Relaxed point defects in TlNa2VO4 (I-42m)

Each is one defect in a periodic cell, named by the atoms that it adds and removes. Nearby atoms may have rearranged, and its site needn't be the most stable one. Unless it was free, the lattice is the bulk crystal's, which may come from another functional.

Na in place of one V atom (Na17O32Tl8V7, charge -3, atomic moments summing to 0.8 μB), relaxed in r2SCAN:
64
Lattice="5.7661 5.7661 -7.4029 5.7661 5.7661 7.4029 5.7661 -5.7661 -7.4029" pbc="T T T"
Tl 11.527 -0.002 -14.102
O 10.284 -1.241 -12.492
Tl 8.872 -2.656 -11.248
Tl 14.187 2.657 -11.247
Na 11.533 0.002 -11.104
Tl 8.873 2.655 -10.956
O 10.282 1.24 -9.71
Na 8.506 0.069 -9.068
Na 11.457 3.016 -9.07
O 9.636 -1.894 -8.643
O 13.425 1.896 -8.643
O 15.371 3.843 -8.358
O 7.448 2.019 -8.25
O 9.514 4.085 -8.246
Tl 11.527 0.002 -8.109
V 14.336 2.805 -7.49
Tl 5.761 0 -7.39
V 8.569 2.962 -7.313
O 7.782 -1.683 -6.559
O 13.216 3.749 -6.554
O 9.605 1.925 -6.446
O 7.658 3.872 -6.162
Na 5.835 -2.754 -5.735
Na 5.692 2.754 -5.733
Na 14.278 5.698 -5.732
Na 8.781 5.839 -5.742
Na 8.742 0.087 -5.476
Na 11.443 2.791 -5.475
O 7.011 7.008 -5.096
O 4.779 -0.988 -4.714
O 10.518 -1.009 -4.66
O 6.754 0.996 -4.707
O 12.538 1.013 -4.661
O 10.535 4.78 -4.707
O 12.523 6.761 -4.704
V 5.767 0 -3.703
V 11.531 0.001 -3.7
V 11.531 5.767 -3.704
Tl 8.42 3.111 -3.552
O 6.755 -0.997 -2.702
O 4.779 0.989 -2.695
O 10.522 1.011 -2.736
O 12.527 4.772 -2.71
O 10.539 6.755 -2.697
O 7.009 4.526 -2.304
Na 8.742 -0.088 -1.928
Na 2.788 0.087 -1.928
Na 11.62 2.79 -1.927
Na 11.443 8.745 -1.929
Na 5.835 2.752 -1.67
Na 8.784 5.697 -1.664
O 1.925 1.924 -0.955
O 7.781 1.685 -0.852
O 9.848 3.75 -0.851
V 2.961 2.961 -0.089
Tl 5.764 0.003 0
V 8.726 2.806 0.084
O 4.085 2.017 0.843
O 9.514 7.447 0.845
O 7.692 3.843 0.952
O 9.635 1.894 1.235
Na 5.853 2.982 1.928
Na 8.55 5.68 1.932
O 6.778 4.754 4.656

V in place of one O atom (Na16O31Tl8V9, charge +1, atomic moments summing to 3.2 μB), loosely relaxed in r2SCAN:
64
Lattice="5.7661 5.7661 -7.4029 5.7661 5.7661 7.4029 5.7661 -5.7661 -7.4029" pbc="T T T"
O 10.651 -0.872 -12.365
V 11.563 0.041 -11.225
Tl 14.599 3.071 -10.507
O 10.583 1.096 -10.308
Na 11.515 2.888 -9.304
Na 8.903 -0.031 -9.232
O 7.835 1.916 -8.692
O 13.509 1.981 -8.439
O 15.465 3.94 -8.216
O 9.777 3.963 -8.084
O 9.706 -1.818 -7.959
V 8.67 2.778 -7.456
V 14.422 2.895 -7.293
Tl 11.567 0.038 -7.173
Tl 5.879 5.865 -7.184
O 7.523 3.65 -6.52
O 7.275 -2.378 -6.404
O 9.548 1.7 -6.434
O 13.374 3.843 -6.309
Na 5.127 -2.409 -5.872
Na 9.153 5.131 -5.913
Na 8.542 -0.254 -5.606
Na 11.43 2.895 -5.582
Na 5.727 2.809 -5.452
Na 14.333 5.731 -5.453
O 10.597 -0.927 -4.844
O 6.745 0.868 -4.681
O 12.403 6.745 -4.657
O 4.607 -0.957 -4.286
O 10.564 4.613 -4.295
Tl 8.552 2.696 -3.771
Tl 14.353 2.83 -3.848
Tl 14.218 8.542 -3.759
V 5.784 0.042 -3.523
V 11.564 5.779 -3.513
O 6.886 4.832 -2.941
O 10.567 1.041 -2.82
O 6.818 -0.894 -2.462
O 4.916 1.15 -2.527
O 12.661 4.9 -2.512
O 10.626 6.814 -2.456
Na 2.972 -0.08 -1.986
Na 11.459 2.957 -1.943
Na 8.647 5.75 -1.885
Na 5.737 3.159 -1.839
Na 8.855 0.141 -1.662
Na 11.659 8.851 -1.67
O 2.022 1.997 -1.462
O 7.676 2.084 -1.293
O 9.723 4.022 -0.667
Tl 5.969 0.111 -0.227
Tl 11.621 5.96 -0.209
V 2.765 2.755 -0.143
V 8.546 2.901 -0.049
O 9.422 1.737 0.859
O 3.416 1.524 1.013
O 7.475 3.766 0.989
O 9.606 7.612 1.094
Na 5.515 2.776 1.81
Na 8.66 5.661 1.815
V 1.816 1.806 2.138
O 6.818 6.815 2.611
V 5.808 5.805 3.613
O 6.81 4.784 4.571

V in place of one O atom (Na16O31Tl8V9, charge -1, atomic moments summing to 3 μB), loosely relaxed in r2SCAN:
64
Lattice="5.7661 5.7661 -7.4029 5.7661 5.7661 7.4029 5.7661 -5.7661 -7.4029" pbc="T T T"
Tl 14.419 2.983 -10.59
O 10.573 1.125 -10.322
Na 8.91 -0.003 -9.277
Na 11.476 2.897 -9.319
O 7.81 1.94 -8.698
O 13.391 1.909 -8.36
O 15.343 3.834 -8.302
O 9.764 3.976 -8.06
O 9.72 -1.746 -8.011
V 8.674 2.761 -7.445
V 14.367 2.85 -7.288
Tl 5.944 5.872 -6.968
O 7.254 -2.334 -6.532
O 9.575 1.652 -6.481
O 7.555 3.578 -6.445
O 13.367 3.857 -6.296
Na 9.078 5.177 -5.839
Na 5.173 -2.56 -5.642
Na 8.538 -0.288 -5.616
Na 11.428 2.869 -5.589
Na 14.413 5.711 -5.46
Na 5.69 2.844 -5.441
O 10.624 -0.894 -4.896
O 4.945 4.931 -4.944
O 6.753 0.893 -4.656
O 12.461 6.737 -4.63
O 4.582 -0.901 -4.293
O 10.607 4.609 -4.337
Tl 14.375 2.863 -3.832
V 5.919 5.918 -3.835
Tl 8.528 2.746 -3.728
Tl 14.2 8.538 -3.737
V 5.764 0.079 -3.508
V 11.603 5.745 -3.51
O 10.566 1.061 -2.871
O 6.876 4.827 -2.881
O 4.898 1.19 -2.52
O 12.686 4.836 -2.521
O 6.761 -0.868 -2.437
O 10.68 6.757 -2.439
Na 8.652 5.784 -1.954
Na 2.939 -0.079 -1.944
Na 11.484 2.885 -1.818
Na 5.741 3.185 -1.845
Na 11.584 8.888 -1.656
Na 8.928 0.097 -1.643
O 2.062 1.998 -1.549
O 7.68 2.053 -1.276
O 9.696 4.04 -0.708
Tl 5.963 0.121 -0.173
V 2.793 2.783 -0.222
Tl 11.605 5.907 -0.164
V 8.537 2.921 -0.048
Tl 5.803 5.786 0.139
O 3.527 1.556 0.909
O 9.398 1.784 0.892
O 7.446 3.779 0.975
O 9.619 7.587 1.067
Na 5.474 2.766 1.846
Na 8.646 5.66 1.793
V 1.884 1.846 2.025
O 6.856 6.837 2.614
V 5.82 5.818 3.58
O 6.808 4.768 4.528

V in place of one O atom (Na16O31Tl8V9, charge +2, atomic moments summing to 2.6 μB), loosely relaxed in r2SCAN:
64
Lattice="5.7661 5.7661 -7.4029 5.7661 5.7661 7.4029 5.7661 -5.7661 -7.4029" pbc="T T T"
O 10.722 -0.803 -12.454
V 11.636 0.107 -11.335
O 10.658 1.158 -10.421
Na 8.942 -0.013 -9.326
Na 11.462 2.897 -9.243
O 7.916 1.9 -8.71
O 9.672 -1.848 -8.097
O 9.793 3.986 -8.044
V 8.517 -3.012 -7.623
Tl 5.855 -5.667 -7.377
V 8.689 2.78 -7.448
O 7.491 3.64 -6.569
O 7.308 -2.361 -6.39
O 9.557 1.72 -6.397
O 13.407 3.849 -6.315
Na 5.117 -2.471 -5.853
Na 9.067 5.138 -5.855
Na 8.543 -0.218 -5.562
Na 11.433 2.914 -5.585
Na 5.74 2.823 -5.444
Na 14.346 5.739 -5.444
V 7.756 -3.754 -5.198
O 6.741 0.876 -4.653
O 12.408 6.742 -4.637
O 4.621 -0.968 -4.285
O 10.559 4.627 -4.278
Tl 8.558 2.681 -3.784
Tl 14.21 8.558 -3.775
V 5.789 0.029 -3.508
V 11.556 5.792 -3.496
O 6.936 4.895 -3.036
Tl 8.8 8.76 -2.915
O 10.552 1.008 -2.751
O 6.826 -0.919 -2.45
O 4.91 1.129 -2.508
O 12.646 4.91 -2.49
O 10.607 6.839 -2.444
Na 2.995 -0.134 -2.017
Na 11.402 2.99 -2.006
Na 5.747 3.19 -1.924
Na 8.664 5.685 -1.839
Na 8.779 0.173 -1.64
Na 11.718 8.787 -1.622
O 1.954 1.94 -1.467
O 7.661 2.15 -1.318
O 9.641 9.634 -0.98
O 7.672 7.664 -0.938
O 9.746 4.025 -0.636
Tl 5.926 0.142 -0.214
Tl 11.666 5.93 -0.196
V 8.545 2.909 -0.051
V 8.64 8.638 0.108
Tl 5.777 5.776 0.281
O 9.411 1.7 0.807
O 3.405 1.566 1.028
O 7.493 3.766 1.016
O 9.613 7.643 1.097
Na 5.539 2.77 1.84
Na 8.675 5.662 1.811
O 6.782 6.78 2.641
O 4.779 4.78 2.657
Tl 8.561 8.561 3.569
V 5.78 5.775 3.667
O 6.781 4.774 4.642

V in place of one O atom (Na16O31Tl8V9, charge -2, atomic moments summing to 1.9 μB), loosely relaxed in r2SCAN:
64
Lattice="5.7661 5.7661 -7.4029 5.7661 5.7661 7.4029 5.7661 -5.7661 -7.4029" pbc="T T T"
Tl 14.42 2.94 -10.648
O 10.593 1.14 -10.317
Na 8.936 0.005 -9.272
Na 11.511 2.908 -9.308
O 7.815 1.944 -8.7
O 13.438 1.918 -8.397
O 15.384 3.863 -8.213
O 9.783 3.959 -8.054
O 9.781 -1.706 -8.003
Tl 5.878 0.086 -7.514
V 8.677 2.756 -7.441
V 14.372 2.849 -7.281
Tl 5.923 5.908 -6.972
O 7.257 -2.252 -6.582
O 9.557 1.637 -6.471
O 7.557 3.578 -6.446
O 13.33 3.842 -6.314
Na 9.036 5.205 -5.767
Na 5.222 -2.568 -5.627
Na 8.54 -0.346 -5.636
Na 11.418 2.848 -5.58
Na 5.674 2.859 -5.457
Na 14.418 5.679 -5.479
O 10.648 -0.875 -4.904
O 4.953 4.945 -4.949
O 6.75 0.903 -4.655
O 12.466 6.731 -4.639
O 4.571 -0.888 -4.311
O 10.623 4.59 -4.319
Tl 14.38 2.862 -3.786
V 5.943 5.935 -3.844
Tl 8.518 2.725 -3.725
Tl 14.21 8.528 -3.74
V 5.742 0.095 -3.507
V 11.625 5.734 -3.502
O 10.539 1.049 -2.858
O 6.902 4.822 -2.899
O 4.866 1.217 -2.534
O 12.723 4.834 -2.52
O 6.727 -0.846 -2.438
O 10.703 6.739 -2.438
Na 8.678 5.785 -1.954
Na 2.909 -0.079 -1.883
Na 11.476 2.888 -1.82
Na 5.754 3.193 -1.842
Na 8.882 0.05 -1.668
Na 11.562 8.854 -1.662
O 2.014 1.977 -1.603
O 7.695 2.046 -1.273
O 9.696 4.043 -0.691
V 2.802 2.796 -0.291
Tl 5.903 0.144 -0.122
V 8.528 2.925 -0.039
Tl 5.783 5.777 0.114
O 3.576 1.539 0.845
O 9.374 1.806 0.937
O 7.411 3.786 0.955
O 9.605 7.569 1.08
Na 5.419 2.765 1.82
Na 8.613 5.661 1.797
V 1.901 1.866 1.944
O 6.865 6.857 2.668
V 5.821 5.822 3.6
O 6.795 4.755 4.547

V in place of one Na atom (Na15O32Tl8V9, charge +4), loosely relaxed in r2SCAN:
64
Lattice="5.7661 5.7661 -7.4029 5.7661 5.7661 7.4029 5.7661 -5.7661 -7.4029" pbc="T T T"
O 10.366 -0.813 -12.066
O 12.097 1.565 -12.021
V 11.365 0.098 -11.065
Tl 8.485 2.784 -10.789
O 10.499 0.854 -9.837
Na 8.591 -0.121 -9.203
Na 11.532 2.885 -9.197
O 7.645 1.85 -8.447
O 13.447 1.951 -8.404
O 9.62 3.826 -8.403
O 15.423 3.929 -8.445
O 9.566 -1.858 -8.084
V 8.628 2.841 -7.394
V 14.443 2.931 -7.396
Tl 11.584 0.113 -7.244
Tl 11.47 5.656 -7.237
O 7.092 -2.308 -6.482
O 9.634 1.868 -6.378
O 7.612 3.828 -6.411
O 13.442 3.895 -6.367
V 5.751 -2.877 -5.559
Na 8.755 -0.087 -5.641
Na 11.533 2.884 -5.552
Na 14.308 5.863 -5.638
Na 5.766 2.894 -5.411
Na 8.543 5.669 -5.45
O 6.924 0.83 -4.68
O 10.514 4.789 -4.74
O 12.468 6.813 -4.698
O 5.171 -1.53 -4.648
Tl 8.758 2.831 -3.864
Tl 14.305 2.94 -3.859
V 5.934 -0.088 -3.675
V 11.485 5.791 -3.717
Tl 8.807 8.754 -3.387
O 4.757 0.923 -3.005
O 6.797 4.85 -3.034
O 10.6 0.969 -2.696
O 12.475 4.793 -2.72
O 10.498 6.77 -2.659
O 6.818 -0.875 -2.479
Na 3.01 -0.052 -1.904
Na 5.764 2.886 -1.851
Na 11.532 2.89 -1.909
Na 8.528 5.825 -1.903
Na 11.531 8.65 -1.853
Na 8.702 0.125 -1.801
O 2.022 1.852 -1.268
O 9.513 3.93 -1.247
O 7.722 1.872 -0.706
Tl 11.435 5.938 -0.312
V 2.785 2.717 -0.042
V 8.735 3.052 -0.042
O 10.183 2.295 0.926
O 3.695 1.709 0.951
O 7.82 4.042 0.965
O 9.7 7.703 0.977
Na 5.759 2.888 1.706
Na 8.739 5.873 1.93
O 4.823 4.729 2.714
O 6.781 6.752 2.674
V 5.814 5.744 3.694
O 6.807 4.76 4.745
Tl 5.866 5.611 7.086

V in place of one Na atom (Na15O32Tl8V9, charge +3, atomic moments summing to 0.9 μB), relaxed in r2SCAN:
64
Lattice="5.7661 5.7661 -7.4029 5.7661 5.7661 7.4029 5.7661 -5.7661 -7.4029" pbc="T T T"
O 10.391 -0.857 -12.099
O 12.182 1.425 -12.14
V 11.405 0.088 -11.128
Tl 8.512 2.813 -10.816
O 10.519 0.884 -9.925
Na 8.622 -0.111 -9.238
Na 11.532 2.885 -9.241
O 7.65 1.85 -8.446
O 13.444 1.956 -8.415
O 9.624 3.821 -8.414
O 15.417 3.928 -8.443
O 9.583 -1.826 -8.057
V 8.634 2.841 -7.399
V 14.436 2.932 -7.399
Tl 11.576 0.108 -7.248
Tl 11.478 5.664 -7.234
O 7.234 -2.228 -6.359
O 9.635 1.853 -6.39
O 7.63 3.835 -6.411
O 13.437 3.911 -6.379
Na 8.697 -0.14 -5.679
Na 14.368 5.913 -5.678
V 5.755 -2.875 -5.556
Na 11.533 2.883 -5.555
Na 5.764 2.894 -5.428
Na 8.497 5.723 -5.417
O 5.094 -1.394 -4.765
O 6.9 0.872 -4.712
O 10.499 4.781 -4.725
O 12.474 6.793 -4.703
Tl 8.75 2.837 -3.867
Tl 14.31 2.936 -3.857
V 5.894 -0.079 -3.738
V 11.486 5.782 -3.713
Tl 8.78 8.725 -3.413
O 4.732 0.935 -3.025
O 6.822 4.838 -3.047
O 10.599 0.97 -2.688
O 12.471 4.788 -2.708
O 10.5 6.761 -2.659
O 6.794 -0.904 -2.566
Na 2.998 -0.018 -1.865
Na 5.766 2.883 -1.852
Na 11.528 2.886 -1.872
Na 8.539 5.793 -1.866
Na 11.531 8.65 -1.852
Na 8.666 0.115 -1.837
O 1.995 1.882 -1.184
O 9.54 3.9 -1.167
O 7.709 1.841 -0.674
Tl 11.463 5.907 -0.281
V 2.798 2.757 0.021
V 8.726 3.013 0.022
O 3.739 1.731 0.982
O 10.047 2.222 1.049
O 7.78 4.028 0.991
O 9.679 7.696 0.982
Na 5.758 2.888 1.718
Na 8.787 5.817 1.972
O 4.818 4.749 2.707
O 6.796 6.759 2.689
V 5.813 5.751 3.697
O 6.805 4.766 4.742
Tl 5.834 5.64 7.112

Tl in place of one O atom (Na16O31Tl9V8, charge +1), loosely relaxed in r2SCAN:
64
Lattice="5.7661 5.7661 -7.4029 5.7661 5.7661 7.4029 5.7661 -5.7661 -7.4029" pbc="T T T"
Tl 12.048 1.54 -12.424
O 10.598 0.885 -9.894
Na 11.478 2.883 -9.175
Na 8.697 -0.066 -8.927
O 7.669 2.018 -8.474
O 9.694 4.006 -8.134
V 8.57 -2.832 -7.434
V 14.381 2.901 -7.446
V 8.679 2.86 -7.346
O 7.589 -1.5 -6.928
O 13.331 3.997 -6.608
O 9.677 1.731 -6.5
Na 5.47 -1.849 -6.253
O 7.716 3.717 -6.2
Na 8.99 5.578 -5.873
Na 11.545 2.897 -5.617
Na 8.635 -0.071 -5.512
Na 5.724 2.824 -5.508
Na 14.42 5.667 -5.473
O 12.392 0.935 -4.821
O 12.487 6.781 -4.784
O 6.773 0.912 -4.65
O 10.59 4.682 -4.575
O 4.594 4.509 -4.472
O 4.597 -0.938 -4.441
Tl 8.623 2.826 -3.804
V 11.553 5.82 -3.712
V 5.731 0.046 -3.587
Tl 2.895 2.789 -3.579
Tl 8.709 8.654 -3.501
V 5.562 5.32 -3.312
O 10.514 6.857 -2.76
O 4.808 1.171 -2.672
O 6.966 4.543 -2.687
O 10.655 1.002 -2.568
O 12.576 4.978 -2.613
O 6.661 -0.913 -2.479
Na 11.601 8.768 -2.061
Na 3.042 -0.023 -1.921
Na 8.695 -0.013 -1.923
Na 11.555 3.034 -1.929
Na 8.71 5.675 -1.806
Na 5.965 2.784 -1.672
O 1.888 1.864 -1.056
O 9.659 9.561 -1.117
O 7.643 7.582 -0.974
O 7.822 1.789 -0.885
O 4.064 3.669 -0.928
O 9.778 3.89 -0.688
Tl 11.577 6.259 -0.373
Tl 5.945 0.021 -0.066
Tl 5.833 5.777 0.106
V 8.703 2.828 0.163
O 7.634 3.785 1.122
O 9.536 7.753 1.074
O 9.671 1.887 1.256
O 3.482 2.036 1.283
Na 5.6 2.859 1.756
Na 8.614 5.804 1.838
O 4.685 4.663 2.952
Tl 8.649 2.814 3.614
V 5.77 5.765 3.732
O 6.876 4.871 4.716
Tl 5.873 5.802 7.015

Tl in place of one O atom (Na16O31Tl9V8, charge -1, atomic moments summing to 0.9 μB), loosely relaxed in r2SCAN:
64
Lattice="5.7661 5.7661 -7.4029 5.7661 5.7661 7.4029 5.7661 -5.7661 -7.4029" pbc="T T T"
Tl 12.49 1.301 -12.196
Tl 8.844 2.728 -11.161
O 10.367 0.829 -9.662
Na 11.523 2.803 -9.297
Na 8.519 -0.059 -8.798
O 7.574 -3.951 -8.403
O 7.596 2.031 -8.41
O 9.712 3.981 -8.198
V 8.617 -2.85 -7.54
Tl 5.845 -5.643 -7.399
V 14.354 2.847 -7.344
V 8.638 2.913 -7.345
O 7.706 -1.551 -6.832
O 13.346 3.949 -6.463
O 9.573 1.84 -6.381
O 7.667 3.86 -6.29
Na 5.575 -2.237 -6.231
Na 9.082 5.681 -5.961
Na 11.486 2.915 -5.602
Na 8.599 0.003 -5.46
Na 5.716 2.935 -5.479
Na 14.45 5.69 -5.464
O 12.452 0.99 -4.963
O 10.519 -0.983 -4.729
O 4.759 -0.904 -4.614
O 6.796 1.083 -4.554
O 10.638 4.78 -4.617
O 12.61 6.819 -4.629
O 4.515 4.51 -4.365
V 11.569 0.041 -3.831
Tl 8.547 2.951 -3.704
V 5.767 0.06 -3.608
Tl 2.828 2.813 -3.614
V 11.596 5.829 -3.644
V 5.438 5.405 -3.193
O 10.616 1.047 -2.797
O 10.567 6.837 -2.661
O 4.752 1.039 -2.628
O 12.554 4.883 -2.582
O 6.723 -0.927 -2.543
O 6.715 4.551 -2.394
Na 11.542 2.943 -1.984
Na 11.567 8.859 -1.962
Na 2.903 -0.045 -1.908
Na 8.808 -0.039 -1.897
Na 8.606 5.738 -1.934
Na 5.786 2.724 -1.567
O 3.81 3.688 -1.323
O 7.803 1.839 -1.083
O 9.594 9.521 -0.991
O 7.593 7.536 -0.855
O 9.8 3.91 -0.808
Tl 11.437 6.172 -0.205
Tl 5.998 -0.047 -0.114
V 8.679 2.852 0.007
Tl 5.741 5.72 0.129
O 3.93 2.067 0.907
O 7.632 3.806 0.985
O 9.591 1.845 1.056
O 9.587 7.698 1.124
Na 5.778 2.884 1.921
Na 8.637 5.737 1.862
Tl 3.039 3.005 3.826
O 6.897 4.815 4.468

Tl in place of one O atom (Na16O31Tl9V8, charge -3), loosely relaxed in r2SCAN:
64
Lattice="5.7661 5.7661 -7.4029 5.7661 5.7661 7.4029 5.7661 -5.7661 -7.4029" pbc="T T T"
Tl 11.61 0.106 -14.299
Tl 12.62 1.459 -11.956
O 10.311 -1.187 -11.934
Tl 9.253 2.623 -11.237
Tl 8.626 -2.884 -11.06
V 11.207 -0.304 -10.695
O 10.27 0.743 -9.65
Na 11.604 2.725 -9.242
Na 8.423 -0.059 -8.782
O 7.595 -3.919 -8.365
O 7.492 1.997 -8.258
O 9.674 3.925 -8.293
V 8.66 -2.822 -7.556
V 8.648 2.895 -7.332
O 7.771 -1.522 -6.805
O 9.631 1.832 -6.41
O 13.324 3.916 -6.423
Na 5.663 -2.301 -6.219
O 7.775 3.873 -6.227
Na 9.046 5.816 -5.867
Na 11.461 2.925 -5.563
Na 14.403 5.708 -5.557
Na 5.776 2.929 -5.51
Na 8.609 0.058 -5.415
O 12.536 1.084 -4.92
O 4.813 -0.863 -4.689
O 10.618 4.802 -4.633
O 12.639 6.767 -4.595
O 6.797 1.13 -4.488
V 11.557 0.068 -3.937
Tl 8.53 3.004 -3.655
Tl 8.859 -2.593 -3.597
V 5.749 0.078 -3.596
V 11.593 5.805 -3.626
O 10.485 1.042 -2.981
O 4.672 0.996 -2.614
O 12.495 4.8 -2.561
O 10.587 6.834 -2.643
O 6.679 -0.919 -2.519
O 6.617 4.487 -2.436
Na 8.509 5.812 -2.101
Na 11.532 2.792 -1.977
Na 2.769 -0.062 -1.869
Na 11.576 8.912 -1.906
Na 8.888 -0.069 -1.774
Na 5.703 2.699 -1.535
O 3.765 3.736 -1.392
O 7.729 1.804 -1.102
O 9.756 3.87 -0.954
O 9.57 9.421 -0.925
O 7.607 7.434 -0.726
Tl 11.311 6.098 -0.234
Tl 5.9 -0.091 -0.145
V 8.631 2.869 -0.076
Tl 5.733 5.683 0.029
V 8.585 8.55 0.154
O 4.095 2.104 0.776
O 7.611 3.863 0.881
O 9.543 1.881 0.991
O 9.615 7.673 1.237
Na 8.614 5.702 1.878
Na 5.881 2.881 2.004
O 4.873 4.869 2.385
O 6.826 4.815 4.388

Tl in place of one O atom (Na16O31Tl9V8, charge -2, atomic moments summing to 0.5 μB), loosely relaxed in r2SCAN:
64
Lattice="5.7661 5.7661 -7.4029 5.7661 5.7661 7.4029 5.7661 -5.7661 -7.4029" pbc="T T T"
Tl 12.52 1.474 -12.018
O 10.306 -1.179 -11.873
Tl 9.021 2.708 -11.176
V 11.205 -0.313 -10.645
O 10.285 0.775 -9.647
Na 11.573 2.761 -9.281
Na 8.441 -0.095 -8.828
O 7.579 -3.942 -8.398
O 7.545 1.98 -8.332
O 9.681 3.928 -8.307
V 8.644 -2.85 -7.576
V 8.654 2.889 -7.363
Tl 5.86 5.835 -7.091
O 7.763 -1.542 -6.839
O 9.628 1.843 -6.406
O 13.346 3.924 -6.445
O 7.735 3.86 -6.283
Na 5.643 -2.227 -6.223
Na 9.013 5.769 -5.888
Na 11.486 2.924 -5.575
Na 8.591 0.04 -5.468
Na 5.759 2.949 -5.484
Na 14.414 5.71 -5.532
O 12.484 1.021 -4.959
O 10.553 -0.956 -4.884
O 10.618 4.809 -4.665
O 4.801 -0.869 -4.645
O 12.638 6.794 -4.571
O 6.809 1.132 -4.522
V 11.538 0.052 -3.895
Tl 8.566 2.959 -3.707
V 5.778 0.084 -3.6
Tl 2.86 2.847 -3.649
V 11.585 5.796 -3.639
O 10.502 1.06 -2.94
O 4.729 1.016 -2.605
O 12.495 4.78 -2.597
O 10.574 6.801 -2.632
O 6.738 -0.902 -2.54
O 6.663 4.548 -2.418
Na 8.557 5.744 -1.972
Na 2.821 -0.047 -1.897
Na 11.514 2.823 -1.945
Na 11.584 8.886 -1.916
Na 8.857 -0.032 -1.786
Na 5.757 2.724 -1.55
O 3.782 3.695 -1.399
O 7.758 1.82 -1.007
O 9.553 9.459 -1.009
O 9.761 3.893 -0.864
O 7.588 7.47 -0.783
Tl 5.906 -0.085 -0.157
Tl 11.367 6.135 -0.233
V 8.672 2.866 0.021
Tl 5.726 5.71 0.093
V 8.585 8.576 0.09
O 4.03 2.06 0.798
O 7.652 3.841 0.994
O 9.626 1.889 1.074
O 9.632 7.69 1.147
Na 8.641 5.746 1.876
Na 5.824 2.862 1.959
Tl 3.123 3.089 3.839
O 6.83 4.824 4.434

Tl in place of one Na atom (Na15O32Tl9V8, charge +2), loosely relaxed in r2SCAN:
64
Lattice="5.7661 5.7661 -7.4029 5.7661 5.7661 7.4029 5.7661 -5.7661 -7.4029" pbc="T T T"
O 10.486 -0.949 -12.065
O 12.469 1.164 -12.069
V 11.468 0.035 -11.074
Tl 8.548 2.856 -10.875
O 10.487 0.998 -10.057
Na 8.642 -0.061 -9.234
Na 11.531 2.887 -9.184
O 7.661 1.883 -8.443
O 13.423 1.904 -8.377
O 9.639 3.871 -8.378
O 15.403 3.891 -8.445
V 8.63 2.877 -7.391
Tl 11.539 0.042 -7.297
Tl 11.513 5.736 -7.286
O 7.499 -1.947 -6.436
O 9.602 1.884 -6.362
O 7.612 3.879 -6.424
O 13.463 3.885 -6.361
Tl 5.763 -2.879 -5.56
Na 8.638 -0.071 -5.569
Na 11.532 2.884 -5.555
Na 14.422 5.846 -5.574
Na 5.764 2.891 -5.486
Na 8.57 5.779 -5.533
O 4.816 -1.156 -4.664
O 6.798 0.957 -4.683
O 10.52 4.807 -4.74
O 12.511 6.798 -4.698
Tl 8.684 2.877 -3.809
Tl 14.375 2.9 -3.803
V 5.83 -0.026 -3.678
V 11.522 5.778 -3.719
Tl 8.746 8.682 -3.472
O 6.727 4.795 -2.755
O 6.822 -0.997 -2.681
O 4.814 0.974 -2.747
O 10.545 0.998 -2.732
O 12.527 4.765 -2.749
O 10.542 6.744 -2.652
Na 2.944 -0.004 -1.876
Na 5.765 2.886 -1.853
Na 11.531 2.886 -1.918
Na 8.587 5.775 -1.872
Na 11.531 8.651 -1.851
Na 8.651 0.065 -1.833
O 1.894 1.845 -1.054
O 7.671 1.926 -0.954
O 3.859 3.849 -0.951
O 9.637 3.935 -1.044
Tl 11.503 5.872 -0.223
V 2.858 2.82 -0.033
V 8.671 2.951 -0.033
V 8.669 8.663 0.011
O 3.844 1.83 0.95
O 9.8 1.947 0.96
O 7.687 3.933 0.959
O 9.692 7.657 0.969
Na 5.765 2.886 1.783
Na 8.722 5.762 1.865
O 4.779 4.74 2.709
O 6.772 6.732 2.665
V 5.775 5.756 3.685
O 6.76 4.782 4.742
Tl 5.791 5.674 7.174

Tl in place of one Na atom (Na15O32Tl9V8, charge +1, atomic moments summing to 0.8 μB), relaxed in r2SCAN:
64
Lattice="5.7661 5.7661 -7.4029 5.7661 5.7661 7.4029 5.7661 -5.7661 -7.4029" pbc="T T T"
O 10.514 -0.993 -12.037
V 11.512 -0.017 -11.036
Tl 8.591 2.866 -10.916
O 10.524 0.998 -10.059
Na 8.652 -0.037 -9.24
Na 11.531 2.888 -9.21
O 7.654 1.879 -8.43
O 13.427 1.901 -8.4
O 9.634 3.874 -8.397
O 15.408 3.896 -8.43
Tl 11.525 0.009 -7.35
V 8.633 2.88 -7.398
Tl 11.531 5.769 -7.341
O 7.66 -1.837 -6.507
O 9.614 1.893 -6.379
O 7.622 3.882 -6.426
O 13.454 3.869 -6.371
Tl 5.763 -2.874 -5.554
Na 11.531 2.885 -5.555
Na 8.624 5.786 -5.582
Na 8.634 -0.011 -5.522
Na 5.761 2.889 -5.527
Na 14.424 5.785 -5.529
O 10.529 4.798 -4.729
O 12.517 6.789 -4.692
O 4.704 -0.993 -4.588
O 6.767 1.002 -4.644
O 6.811 6.772 -4.594
Tl 8.651 2.891 -3.758
Tl 14.405 2.884 -3.75
V 11.526 5.775 -3.713
V 5.783 0.022 -3.634
Tl 8.702 8.672 -3.515
O 6.782 -1.002 -2.678
O 10.541 0.994 -2.713
O 6.734 4.748 -2.658
O 12.53 4.768 -2.733
O 10.537 6.75 -2.667
O 4.806 1.015 -2.641
Na 2.922 0.008 -1.872
Na 5.767 2.886 -1.852
Na 11.531 2.889 -1.896
Na 8.607 5.763 -1.87
Na 11.53 8.65 -1.853
Na 8.641 0.044 -1.836
O 1.893 1.886 -1.053
O 3.906 3.861 -1.05
O 7.629 1.915 -1.049
O 9.641 3.894 -1.046
Tl 11.508 5.83 -0.182
V 2.91 2.868 -0.073
V 8.627 2.904 -0.072
V 8.666 8.656 0.002
O 9.648 1.836 0.888
O 3.892 1.865 0.918
O 7.649 3.9 0.929
O 9.681 7.647 0.962
Na 5.767 2.889 1.826
Na 8.659 5.761 1.822
O 4.773 4.75 2.716
O 6.759 6.744 2.678
V 5.771 5.76 3.693
O 6.766 4.776 4.726
Tl 5.782 5.717 7.212
